Relaxed surfaces of VCr2C (Cmcm)

Miller indices refer to the conventional cell with roughly a = 2.9 Å, b = 8.4 Å, c = 6.6 Å. A slab's termination, or an adsorbate's site, needn't be the most stable one. Unless it was free, the lattice is the bulk crystal's, which may come from another functional.

A (041) slab with S added as an adsorbate (30 C, 60 Cr, 1 S and 30 V atoms), relaxed in RPBE with the first 66 atoms held:
121
Lattice="8.7198 0 0 1.4533 13.9372 0 0 0 24.0098" pbc="T T F"
Cr 1.453 11.818 6.014
Cr 4.36 11.818 6.014
Cr 7.266 11.818 6.014
Cr 1.453 1.868 6.645
Cr 4.36 1.868 6.645
Cr 7.266 1.868 6.645
C 2.907 0.583 6.663
C 5.813 0.583 6.663
C 8.72 0.583 6.663
V 2.907 7.522 6.847
V 5.813 7.522 6.847
V 8.72 7.522 6.847
Cr 1.453 9.724 6.783
Cr 4.36 9.724 6.783
Cr 7.266 9.724 6.783
V 2.907 4.07 6.915
V 5.813 4.07 6.915
V 8.72 4.07 6.915
C 2.907 11.157 7.282
C 5.813 11.157 7.282
C 8.72 11.157 7.282
Cr 2.907 13.305 7.282
Cr 5.813 13.305 7.282
Cr 8.72 13.305 7.282
Cr 1.453 5.764 8.006
Cr 4.36 5.764 8.006
Cr 7.266 5.764 8.006
C 1.453 8.008 8.36
C 4.36 8.008 8.36
C 7.266 8.008 8.36
Cr 2.907 9.488 8.643
Cr 5.813 9.488 8.643
Cr 8.72 9.488 8.643
V 2.907 1.137 8.751
V 5.813 1.137 8.751
V 8.72 1.137 8.751
Cr 1.453 3.305 8.797
Cr 4.36 3.305 8.797
Cr 7.266 3.305 8.797
V 1.453 11.692 8.806
V 4.36 11.692 8.806
V 7.266 11.692 8.806
C 2.907 4.779 9.161
C 5.813 4.779 9.161
C 8.72 4.779 9.161
Cr 2.907 6.999 9.464
Cr 5.813 6.999 9.464
Cr 8.72 6.999 9.464
Cr 2.907 13.382 10.032
Cr 5.813 13.382 10.032
Cr 8.72 13.382 10.032
C 1.453 1.661 10.358
C 4.36 1.661 10.358
C 7.266 1.661 10.358
Cr 2.907 3.106 10.678
Cr 5.813 3.106 10.678
Cr 8.72 3.106 10.678
V 1.453 8.767 10.718
V 4.36 8.767 10.718
V 7.266 8.767 10.718
V 1.453 5.272 10.792
V 4.36 5.272 10.792
V 7.266 5.272 10.792
Cr 2.907 10.933 10.832
Cr 5.813 10.933 10.832
Cr 8.72 10.933 10.832
C 1.453 12.37 11.155
C 4.36 12.375 11.151
C 7.266 12.375 11.151
Cr 2.908 0.66 11.476
Cr 5.812 0.66 11.477
Cr 8.719 0.661 11.473
Cr 2.914 7.025 12.042
Cr 5.813 7.022 12.031
Cr 8.712 7.025 12.042
C 2.907 9.277 12.345
C 5.813 9.27 12.323
C 8.719 9.277 12.345
V 1.454 2.341 12.711
V 4.36 2.344 12.708
V 7.266 2.342 12.707
Cr 4.357 10.74 12.724
Cr 7.269 10.74 12.724
V 2.907 12.919 12.737
V 8.718 12.918 12.737
Cr 1.453 10.739 12.759
V 5.813 12.897 12.757
Cr 2.905 4.56 12.885
Cr 5.813 4.55 12.876
Cr 8.721 4.56 12.884
C 1.453 6.023 13.165
C 4.358 6.036 13.161
C 7.268 6.036 13.16
Cr 1.453 8.249 13.443
Cr 4.374 8.274 13.476
Cr 7.252 8.274 13.476
Cr 2.909 0.721 14.231
Cr 5.81 0.722 14.23
Cr 8.718 0.715 14.227
C 2.91 2.868 14.23
C 5.813 2.878 14.235
C 8.717 2.867 14.229
V 5.813 10.001 14.549
Cr 1.454 4.297 14.725
Cr 4.354 4.314 14.731
Cr 7.272 4.313 14.729
V 5.813 6.514 14.653
V 2.906 6.559 14.703
V 8.72 6.559 14.703
V 2.925 9.835 14.698
V 8.701 9.835 14.698
Cr 1.453 12.123 14.82
C 2.899 13.432 14.83
C 5.813 13.428 14.847
C 8.727 13.431 14.829
Cr 4.341 12.153 14.856
Cr 7.285 12.153 14.856
Cr 1.452 2.21 15.493
Cr 4.36 2.21 15.497
Cr 7.267 2.209 15.495
S 1.453 8.2 15.827

A (041) slab with S added as an adsorbate (30 C, 60 Cr, 1 S and 30 V atoms), relaxed in RPBE with the first 66 atoms held:
121
Lattice="8.7198 0 0 1.4533 13.9372 0 0 0 24.0098" pbc="T T F"
Cr 1.453 11.818 6.014
Cr 4.36 11.818 6.014
Cr 7.266 11.818 6.014
Cr 1.453 1.868 6.645
Cr 4.36 1.868 6.645
Cr 7.266 1.868 6.645
C 2.907 0.583 6.663
C 5.813 0.583 6.663
C 8.72 0.583 6.663
V 2.907 7.522 6.847
V 5.813 7.522 6.847
V 8.72 7.522 6.847
Cr 1.453 9.724 6.783
Cr 4.36 9.724 6.783
Cr 7.266 9.724 6.783
V 2.907 4.07 6.915
V 5.813 4.07 6.915
V 8.72 4.07 6.915
C 2.907 11.157 7.282
C 5.813 11.157 7.282
C 8.72 11.157 7.282
Cr 2.907 13.305 7.282
Cr 5.813 13.305 7.282
Cr 8.72 13.305 7.282
Cr 1.453 5.764 8.006
Cr 4.36 5.764 8.006
Cr 7.266 5.764 8.006
C 1.453 8.008 8.36
C 4.36 8.008 8.36
C 7.266 8.008 8.36
Cr 2.907 9.488 8.643
Cr 5.813 9.488 8.643
Cr 8.72 9.488 8.643
V 2.907 1.137 8.751
V 5.813 1.137 8.751
V 8.72 1.137 8.751
Cr 1.453 3.305 8.797
Cr 4.36 3.305 8.797
Cr 7.266 3.305 8.797
V 1.453 11.692 8.806
V 4.36 11.692 8.806
V 7.266 11.692 8.806
C 2.907 4.779 9.161
C 5.813 4.779 9.161
C 8.72 4.779 9.161
Cr 2.907 6.999 9.464
Cr 5.813 6.999 9.464
Cr 8.72 6.999 9.464
Cr 2.907 13.382 10.032
Cr 5.813 13.382 10.032
Cr 8.72 13.382 10.032
C 1.453 1.661 10.358
C 4.36 1.661 10.358
C 7.266 1.661 10.358
Cr 2.907 3.106 10.678
Cr 5.813 3.106 10.678
Cr 8.72 3.106 10.678
V 1.453 8.767 10.718
V 4.36 8.767 10.718
V 7.266 8.767 10.718
V 1.453 5.272 10.792
V 4.36 5.272 10.792
V 7.266 5.272 10.792
Cr 2.907 10.933 10.832
Cr 5.813 10.933 10.832
Cr 8.72 10.933 10.832
C 1.453 12.378 11.148
C 4.36 12.379 11.148
C 7.267 12.378 11.15
Cr 2.908 0.658 11.477
Cr 5.811 0.659 11.476
Cr 8.72 0.658 11.477
Cr 8.719 7.043 12.043
Cr 2.906 7.036 12.057
Cr 5.813 7.036 12.057
C 2.904 9.263 12.34
C 5.817 9.263 12.34
C 8.72 9.262 12.343
V 1.453 2.356 12.693
V 4.36 2.374 12.697
V 7.267 2.355 12.692
Cr 1.45 10.734 12.712
Cr 4.36 10.734 12.705
Cr 7.269 10.736 12.712
V 2.905 12.893 12.756
V 5.813 12.897 12.758
V 8.72 12.898 12.754
Cr 2.929 4.558 12.902
Cr 5.79 4.558 12.902
Cr 8.719 4.562 12.869
C 1.462 6.04 13.158
C 4.36 6.042 13.155
C 7.256 6.04 13.158
Cr 1.454 8.283 13.505
Cr 4.36 8.281 13.48
Cr 7.266 8.284 13.504
Cr 2.896 0.726 14.204
Cr 5.823 0.726 14.203
Cr 8.721 0.733 14.216
C 2.899 2.875 14.23
C 5.821 2.874 14.23
C 8.72 2.874 14.213
V 8.719 6.534 14.648
V 2.908 9.996 14.581
V 5.812 9.997 14.581
V 8.72 9.957 14.601
Cr 1.428 4.315 14.714
Cr 7.292 4.314 14.714
V 2.922 6.518 14.718
V 5.797 6.519 14.718
C 2.902 13.456 14.84
C 5.815 13.474 14.842
C 8.722 13.46 14.838
Cr 4.359 4.194 14.885
Cr 1.45 12.172 14.863
Cr 4.364 12.18 14.869
Cr 7.267 12.177 14.866
Cr 4.359 2.108 15.48
Cr 1.442 2.222 15.485
Cr 7.278 2.221 15.485
S 4.36 5.871 16.456

A (021) slab with S added as an adsorbate (18 C, 36 Cr, 1 S and 18 V atoms), relaxed in RPBE with the first 36 atoms held:
73
Lattice="-8.7198 0 0 -4.3599 -7.874 0 0 0 24.31" pbc="T T F"
V -10.173 -7.73 6.232
V -7.266 -7.73 6.232
V -4.36 -7.73 6.232
Cr -7.266 -2.017 6.464
Cr -4.36 -2.017 6.464
Cr -1.453 -2.017 6.464
Cr -11.626 -5.818 6.783
Cr -8.72 -5.818 6.783
Cr -5.813 -5.818 6.783
C -8.72 -3.269 6.838
C -5.813 -3.269 6.838
C -2.907 -3.269 6.838
Cr -10.173 -4.2 7.801
Cr -7.266 -4.2 7.801
Cr -4.36 -4.2 7.801
C -10.173 -6.393 8.141
C -7.266 -6.393 8.141
C -4.36 -6.393 8.141
Cr -7.266 -0.044 8.217
Cr -4.36 -0.044 8.217
Cr -1.453 -0.044 8.217
V -8.72 -2.131 8.685
V -5.813 -2.131 8.685
V -2.907 -2.131 8.685
V -11.626 -5.485 9.555
V -8.72 -5.485 9.555
V -5.813 -5.485 9.555
Cr -10.173 -7.624 10.071
Cr -7.266 -7.624 10.071
Cr -4.36 -7.624 10.071
C -7.266 -1.246 10.12
C -4.36 -1.246 10.12
C -1.453 -1.246 10.12
Cr -10.173 -3.488 10.371
Cr -7.266 -3.488 10.371
Cr -4.36 -3.488 10.371
Cr -8.717 -1.926 11.437
Cr -5.816 -1.926 11.437
Cr -2.907 -1.927 11.433
Cr -7.267 -5.661 11.748
C -8.722 -4.167 11.692
C -5.811 -4.167 11.692
C -2.907 -4.169 11.702
Cr -10.183 -5.664 11.754
Cr -4.35 -5.664 11.754
V -11.626 -7.777 12.229
V -8.724 -7.79 12.239
V -5.809 -7.79 12.239
V -10.172 -3.282 13.119
V -7.266 -3.287 13.133
V -4.361 -3.282 13.119
C -7.267 -6.889 13.646
Cr -8.725 -5.356 13.596
Cr -5.808 -5.356 13.596
C -10.18 -6.891 13.693
C -4.353 -6.891 13.693
Cr -11.626 -5.374 13.654
Cr -8.721 -1.208 13.987
Cr -5.812 -1.208 13.987
Cr -2.907 -1.223 13.987
Cr -11.626 -7.552 15.015
Cr -8.698 -7.473 14.997
Cr -5.835 -7.473 14.997
C -7.266 -2.136 14.963
C -4.357 -2.126 14.959
C -1.456 -2.126 14.959
Cr -8.735 -3.372 15.348
Cr -5.798 -3.372 15.348
Cr -2.907 -3.394 15.318
V -7.267 -5.504 15.529
V -10.131 -5.581 15.697
V -4.402 -5.581 15.696
S -11.627 -6.598 17.161

A (021) slab with S added as an adsorbate (18 C, 36 Cr, 1 S and 18 V atoms), relaxed in RPBE with the first 36 atoms held:
73
Lattice="-8.7198 0 0 -4.3599 -7.874 0 0 0 24.31" pbc="T T F"
V -10.173 -7.73 6.232
V -7.266 -7.73 6.232
V -4.36 -7.73 6.232
Cr -7.266 -2.017 6.464
Cr -4.36 -2.017 6.464
Cr -1.453 -2.017 6.464
Cr -11.626 -5.818 6.783
Cr -8.72 -5.818 6.783
Cr -5.813 -5.818 6.783
C -8.72 -3.269 6.838
C -5.813 -3.269 6.838
C -2.907 -3.269 6.838
Cr -10.173 -4.2 7.801
Cr -7.266 -4.2 7.801
Cr -4.36 -4.2 7.801
C -10.173 -6.393 8.141
C -7.266 -6.393 8.141
C -4.36 -6.393 8.141
Cr -7.266 -0.044 8.217
Cr -4.36 -0.044 8.217
Cr -1.453 -0.044 8.217
V -8.72 -2.131 8.685
V -5.813 -2.131 8.685
V -2.907 -2.131 8.685
V -11.626 -5.485 9.555
V -8.72 -5.485 9.555
V -5.813 -5.485 9.555
Cr -10.173 -7.624 10.071
Cr -7.266 -7.624 10.071
Cr -4.36 -7.624 10.071
C -7.266 -1.246 10.12
C -4.36 -1.246 10.12
C -1.453 -1.246 10.12
Cr -10.173 -3.488 10.371
Cr -7.266 -3.488 10.371
Cr -4.36 -3.488 10.371
Cr -8.718 -1.927 11.436
Cr -5.814 -1.927 11.436
Cr -2.907 -1.929 11.434
Cr -7.266 -5.658 11.745
C -8.723 -4.165 11.689
C -5.81 -4.165 11.689
C -2.907 -4.16 11.706
Cr -10.184 -5.658 11.751
Cr -4.349 -5.658 11.751
V -11.626 -7.767 12.242
V -8.722 -7.79 12.234
V -5.811 -7.79 12.234
V -10.172 -3.29 13.14
V -7.266 -3.287 13.13
V -4.361 -3.29 13.14
Cr -11.626 -5.353 13.643
Cr -8.719 -5.373 13.593
Cr -5.814 -5.373 13.593
C -10.171 -6.879 13.666
C -7.266 -6.908 13.653
C -4.362 -6.879 13.666
Cr -8.716 -1.205 13.977
Cr -5.817 -1.205 13.977
Cr -2.907 -1.212 13.972
Cr -11.626 -7.507 14.996
Cr -8.723 -7.491 15.005
Cr -5.81 -7.491 15.005
C -7.266 -2.123 14.956
C -4.359 -2.118 14.951
C -1.454 -2.118 14.951
Cr -8.716 -3.38 15.32
Cr -5.817 -3.38 15.32
Cr -2.907 -3.326 15.406
V -7.266 -5.543 15.535
V -10.156 -5.559 15.672
V -4.377 -5.559 15.672
S -2.907 -4.757 17.282

A (021) slab with S added as an adsorbate (18 C, 36 Cr, 1 S and 18 V atoms), relaxed in RPBE with the first 36 atoms held:
73
Lattice="-8.7198 0 0 -4.3599 -7.874 0 0 0 24.31" pbc="T T F"
V -10.173 -7.73 6.232
V -7.266 -7.73 6.232
V -4.36 -7.73 6.232
Cr -7.266 -2.017 6.464
Cr -4.36 -2.017 6.464
Cr -1.453 -2.017 6.464
Cr -11.626 -5.818 6.783
Cr -8.72 -5.818 6.783
Cr -5.813 -5.818 6.783
C -8.72 -3.269 6.838
C -5.813 -3.269 6.838
C -2.907 -3.269 6.838
Cr -10.173 -4.2 7.801
Cr -7.266 -4.2 7.801
Cr -4.36 -4.2 7.801
C -10.173 -6.393 8.141
C -7.266 -6.393 8.141
C -4.36 -6.393 8.141
Cr -7.266 -0.044 8.217
Cr -4.36 -0.044 8.217
Cr -1.453 -0.044 8.217
V -8.72 -2.131 8.685
V -5.813 -2.131 8.685
V -2.907 -2.131 8.685
V -11.626 -5.485 9.555
V -8.72 -5.485 9.555
V -5.813 -5.485 9.555
Cr -10.173 -7.624 10.071
Cr -7.266 -7.624 10.071
Cr -4.36 -7.624 10.071
C -7.266 -1.246 10.12
C -4.36 -1.246 10.12
C -1.453 -1.246 10.12
Cr -10.173 -3.488 10.371
Cr -7.266 -3.488 10.371
Cr -4.36 -3.488 10.371
Cr -8.719 -1.93 11.432
Cr -5.813 -1.929 11.441
Cr -2.908 -1.93 11.432
Cr -10.173 -5.65 11.738
Cr -7.275 -5.652 11.741
Cr -4.352 -5.652 11.741
C -8.721 -4.151 11.705
C -5.813 -4.158 11.707
C -2.905 -4.151 11.705
V -11.623 -7.773 12.236
V -8.723 -7.773 12.236
V -5.813 -7.77 12.227
V -10.173 -3.282 13.145
V -7.271 -3.297 13.154
V -4.355 -3.297 13.154
Cr -11.614 -5.357 13.605
Cr -8.732 -5.357 13.605
Cr -5.813 -5.37 13.6
C -10.173 -6.9 13.662
C -7.272 -6.891 13.662
C -4.355 -6.891 13.662
Cr -8.695 -1.208 13.944
Cr -2.931 -1.208 13.944
Cr -5.813 -1.215 13.984
C -1.453 -2.029 14.894
Cr -11.625 -7.499 15.013
Cr -8.721 -7.499 15.013
Cr -5.813 -7.486 15.003
C -7.273 -2.112 14.968
C -4.353 -2.112 14.968
Cr -5.813 -3.378 15.34
Cr -8.753 -3.292 15.44
Cr -2.873 -3.292 15.44
V -7.268 -5.53 15.543
V -4.358 -5.53 15.543
V -10.173 -5.654 15.605
S -10.173 -4.037 17.189

A (113) slab (12 C, 24 Cr and 12 V atoms), relaxed in r2SCAN:
48
Lattice="4.4085 0 0 -1.5805 10.4859 0 0 0 24.1352" pbc="T T F"
V 3.035 0.914 7.511
Cr 2.722 9.287 7.566
C 0.972 0.504 7.776
Cr 0.68 2.484 7.87
Cr 2.745 3.597 7.885
C 2.786 5.553 7.917
Cr -0.736 7.296 8.24
V 0.485 4.978 8.312
V 0.499 9.413 8.931
Cr 1.63 7.109 9.14
Cr 4.2 0.36 9.496
Cr 1.826 1.477 9.54
C 1.563 3.528 9.54
C 2.816 8.802 9.479
Cr 2.789 5.167 9.877
V 3.888 2.882 9.992
V -0.451 7.328 10.665
Cr 0.715 5.033 10.887
C 1.89 6.689 11.167
Cr 1.656 8.729 11.163
C 0.646 1.401 11.251
Cr -0.711 9.834 11.27
Cr 1.808 3.07 11.518
V 2.947 0.789 11.748
V 3.042 5.184 12.387
Cr -0.227 2.903 12.617
C 0.934 4.572 12.884
Cr 0.711 6.625 12.865
Cr 2.753 7.73 12.973
C 2.518 9.769 12.968
Cr 0.865 0.94 13.248
V 0.451 9.131 13.471
V 2.101 3.091 14.143
Cr 3.2 0.806 14.259
C 0.017 2.445 14.595
Cr -0.245 4.496 14.595
Cr 1.789 5.613 14.639
C 1.592 7.657 14.656
Cr 2.779 9.35 14.995
V -0.499 7.046 15.204
V 1.095 0.995 15.823
Cr 0.736 9.163 15.895
C 3.203 0.42 16.218
Cr 3.244 2.376 16.251
Cr 0.9 3.489 16.266
C 0.609 5.469 16.359
V 2.955 5.059 16.624
Cr 1.686 7.172 16.569

A (111) slab (10 C, 20 Cr and 10 V atoms), relaxed in r2SCAN with the first 16 atoms held:
40
Lattice="4.4085 0 0 0.9427 7.1112 0 0 0 26.8877" pbc="T T F"
C 0.944 3.257 11.264
C 1.579 6.791 11.316
Cr 4.177 1.656 11.811
V 3.9 6.483 12.058
Cr 1.812 5.003 12.313
Cr 4.177 4 12.783
V 2.089 2.52 13.038
Cr 0.87 0.236 13.286
C 4.41 2.213 13.78
C 5.045 5.747 13.833
Cr 3.234 0.612 14.327
V 2.958 5.439 14.574
Cr 0.87 3.959 14.83
Cr 3.234 2.956 15.3
V 1.146 1.477 15.555
Cr 0.87 6.304 15.802
Cr 2.806 0.042 7.429
Cr 1.706 6.14 7.871
V 4.071 4.7 8.19
Cr 2.785 2.382 8.397
C 1.899 4.274 8.506
C 1.593 0.784 8.81
Cr 0.68 2.713 9.27
V 3.848 0.381 9.473
Cr 2.753 6.055 9.816
Cr 0.712 5.018 10.245
V 2.987 3.531 10.527
Cr 1.797 1.278 10.777
C 3.468 1.166 16.32
C 4.092 4.718 16.326
Cr 3.214 6.676 16.782
V 2.051 4.416 17.067
Cr 4.345 2.931 17.364
Cr 2.35 1.871 17.947
V 0.22 0.414 18.051
Cr 4.338 5.244 18.303
C 2.306 0.071 18.717
C 3.022 3.647 18.857
Cr 2.287 5.491 19.139
V 0.917 3.34 19.33

A (031) slab (18 C, 36 Cr and 18 V atoms), relaxed in r2SCAN:
72
Lattice="2.883 0 0 0 21.395 0 0 0 26.0351" pbc="T T F"
Cr 0 19.877 7.294
Cr 1.441 2.419 7.544
C 0 1.15 7.683
V 0 4.555 7.665
Cr 0 17.876 8.22
Cr 1.441 0.031 8.421
Cr 1.441 6.349 8.506
V 1.441 15.701 8.474
C 1.441 19.326 8.595
Cr 0 10.098 8.791
V 1.441 12.243 8.91
C 1.441 8.808 8.954
Cr 1.441 4.055 9.558
V 0 1.922 9.679
C 0 5.557 9.731
Cr 0 7.745 9.748
Cr 0 14.088 9.755
C 0 16.332 9.93
Cr 1.441 17.806 10.065
V 0 19.99 10.071
Cr 0 11.748 10.823
V 1.441 9.632 10.931
C 1.441 13.234 11.006
Cr 1.441 0.376 11.115
Cr 1.441 15.416 11.092
C 1.441 2.598 11.237
V 1.441 6.226 11.283
Cr 0 4.057 11.398
V 0 17.257 12.134
Cr 1.441 19.434 12.108
C 0 20.892 12.317
Cr 0 1.698 12.391
Cr 0 8.043 12.367
C 0 10.261 12.502
V 0 13.887 12.562
Cr 1.441 11.719 12.681
Cr 0 5.689 13.354
V 1.441 3.521 13.474
C 1.441 7.146 13.533
Cr 1.441 15.71 13.644
Cr 1.441 9.365 13.668
C 1.441 17.911 13.718
V 1.441 0.151 13.901
Cr 0 19.369 13.927
Cr 1.441 13.35 14.637
V 0 11.182 14.752
C 0 14.81 14.798
Cr 0 1.992 14.943
Cr 0 17.032 14.92
C 0 4.174 15.029
V 0 7.776 15.104
Cr 1.441 5.659 15.212
V 1.441 18.813 15.964
Cr 0 20.997 15.97
C 1.441 1.076 16.105
Cr 1.441 3.32 16.28
Cr 1.441 9.662 16.287
C 1.441 11.85 16.304
V 1.441 15.486 16.356
Cr 0 13.353 16.477
V 0 5.165 17.125
C 0 8.6 17.081
Cr 1.441 7.309 17.244
C 0 19.477 17.44
Cr 0 11.059 17.529
V 0 1.707 17.561
Cr 0 17.377 17.614
Cr 1.441 20.927 17.815
V 1.441 12.853 18.37
C 1.441 16.257 18.352
Cr 0 14.989 18.491
Cr 1.441 18.926 18.741

A (134) slab (18 C, 36 Cr and 18 V atoms), relaxed in r2SCAN:
72
Lattice="6.0049 0 0 2.3 10.3519 0 0 0 25.5628" pbc="T T F"
Cr 4.151 3.879 7.434
V 0.362 0.76 7.589
Cr 4.276 8.823 7.607
C 2.633 0.36 7.652
C 5.709 5.103 8.053
Cr 6.016 7.054 8.06
Cr 4.027 1.66 8.166
V 1.746 4.766 8.213
V 6.592 9.485 8.529
Cr 1.874 2.291 8.556
Cr 2.252 7.405 8.674
C 2.782 9.369 8.811
Cr 3.936 5.519 9.062
C 3.475 3.493 9.221
V 5.651 3.341 9.255
Cr 2.079 0.146 9.555
Cr 5.876 0.828 9.831
V 4.504 8.021 9.819
Cr 6.146 5.852 9.956
C 6.722 7.837 9.991
C 1.428 1.97 10.547
Cr 1.897 3.986 10.468
V 3.624 1.845 10.664
Cr 2.266 9.006 10.709
V 2.386 6.501 11.02
Cr 6.091 9.649 11.126
Cr 4.08 4.349 11.154
C 4.633 6.299 11.236
C 5.338 0.456 11.817
Cr 5.846 2.46 11.769
Cr 6.187 7.473 11.94
V 1.549 0.282 12.008
V 6.317 4.956 12.319
Cr 3.991 8.106 12.387
Cr 2.007 2.786 12.485
C 2.544 4.776 12.473
Cr 3.774 0.912 13.078
C 5.537 9.274 13.09
Cr 4.09 5.944 13.176
V 7.769 9.094 13.244
V 4.232 3.416 13.555
Cr 1.894 6.577 13.623
C 6.448 3.242 13.746
Cr 5.94 1.238 13.794
C 3.448 7.751 14.327
Cr 1.99 4.401 14.437
Cr 4.001 9.701 14.408
V 5.695 7.549 14.542
V 2.157 1.853 14.899
Cr 5.815 5.044 14.854
C 4.353 1.728 15.015
Cr 6.184 10.064 15.094
C 7.364 6.213 15.572
Cr 1.935 8.198 15.607
Cr 5.909 2.87 15.732
V 3.577 6.029 15.744
Cr 3.702 3.552 16.008
C 2.306 0.205 16.342
V 0.13 0.357 16.308
Cr 4.145 8.531 16.5
C 5.299 4.681 16.752
Cr 5.83 6.645 16.889
Cr 3.907 1.407 17.007
V 1.489 4.565 17.034
Cr 1.754 2.038 17.397
V 6.335 9.284 17.35
Cr 2.066 6.996 17.503
C 2.372 8.947 17.51
C 3.148 3.338 17.911
V 5.419 2.938 17.974
Cr 3.805 5.227 17.956
Cr 3.93 10.171 18.129

A (061) slab (16 C, 32 Cr and 16 V atoms), relaxed in r2SCAN:
64
Lattice="2.883 0 0 1.4415 20.1414 0 0 0 25.545" pbc="T T F"
Cr 1.441 17.389 7.238
V 2.883 13.1 7.607
Cr 1.441 15.248 7.787
C 1.441 19.976 8.103
Cr 1.441 1.11 8.216
C 2.883 16.616 8.413
Cr 1.441 11.185 8.632
Cr 2.883 18.728 8.612
V 2.883 3.238 8.717
V 2.883 6.658 8.979
Cr 1.441 8.849 9.125
C 1.441 13.405 9.128
Cr 2.883 14.844 9.585
C 2.883 10.199 9.747
Cr 1.441 4.841 9.945
V 1.441 16.994 9.979
Cr 2.883 12.297 10.113
V 2.883 0.204 10.205
Cr 1.441 2.336 10.48
C 1.441 7.015 10.524
Cr 2.883 8.43 10.928
C 2.883 3.76 10.987
Cr 2.883 18.55 11.328
V 1.441 10.538 11.351
Cr 2.883 5.897 11.509
V 1.441 13.912 11.514
C 1.441 0.565 11.858
Cr 2.883 16.069 11.885
Cr 2.883 1.961 12.295
C 1.441 17.462 12.347
V 1.441 4.076 12.665
Cr 2.883 12.132 12.718
Cr 1.441 19.607 12.827
V 1.441 7.521 12.88
C 2.883 14.277 13.198
Cr 2.883 9.637 13.25
C 1.441 11.032 13.687
Cr 1.441 15.669 13.66
Cr 2.883 5.7 14.036
V 2.883 17.826 14.031
V 1.441 1.059 14.194
Cr 1.441 13.189 14.217
Cr 2.883 3.167 14.617
C 2.883 7.837 14.558
C 1.441 4.582 15.021
Cr 1.441 9.261 15.065
V 2.883 11.394 15.34
Cr 1.441 19.441 15.432
Cr 1.441 6.756 15.6
V 2.883 14.745 15.566
C 2.883 1.398 15.798
Cr 1.441 16.894 15.96
Cr 1.441 2.748 16.42
C 2.883 18.333 16.417
V 2.883 4.939 16.566
V 2.883 8.36 16.828
Cr 1.441 0.412 16.913
Cr 1.441 13.01 16.933
C 1.441 15.123 17.132
Cr 1.441 10.487 17.329
C 2.883 11.762 17.442
Cr 2.883 16.491 17.758
V 1.441 18.638 17.938
Cr 2.883 14.35 18.307
